Relaxed crystal structures

BaLaTi2N4 (P4mm), relaxed in r2SCAN:
{"group": "P4mm", "cell": {"a": 3.934, "c": 7.733}, "sites": [["Ba", "1a", 0, 0, 0.835], ["La", "1b", 0.5, 0.5, 0.1577], ["Ti", "1a", 0, 0, 0.4241], ["Ti", "1b", 0.5, 0.5, 0.587], ["N", "2c", 0.5, 0, 0.5025], ["N", "1a", 0, 0, 0.1827], ["N", "1b", 0.5, 0.5, 0.8292]]}

TiW2Cd (P4/nmm), relaxed in r2SCAN:
{"group": "P4/nmm", "origin": 2, "cell": {"a": 3.166, "c": 13.773}, "sites": [["Cd", "2c", 0.25, 0.25, 0.0721], ["Ti", "2c", 0.25, 0.25, 0.7835], ["W", "2c", 0.25, 0.25, 0.3294], ["W", "2c", 0.25, 0.25, 0.5596]]}

Ti3Os2Cd2 (I4/mmm), relaxed in r2SCAN:
{"group": "I4/mmm", "cell": {"a": 3.055, "c": 25.152}, "sites": [["Ti", "2a", 0, 0, 0], ["Ti", "4e", 0, 0, 0.1229], ["Os", "4e", 0, 0, 0.4378], ["Cd", "4e", 0, 0, 0.2932]]}
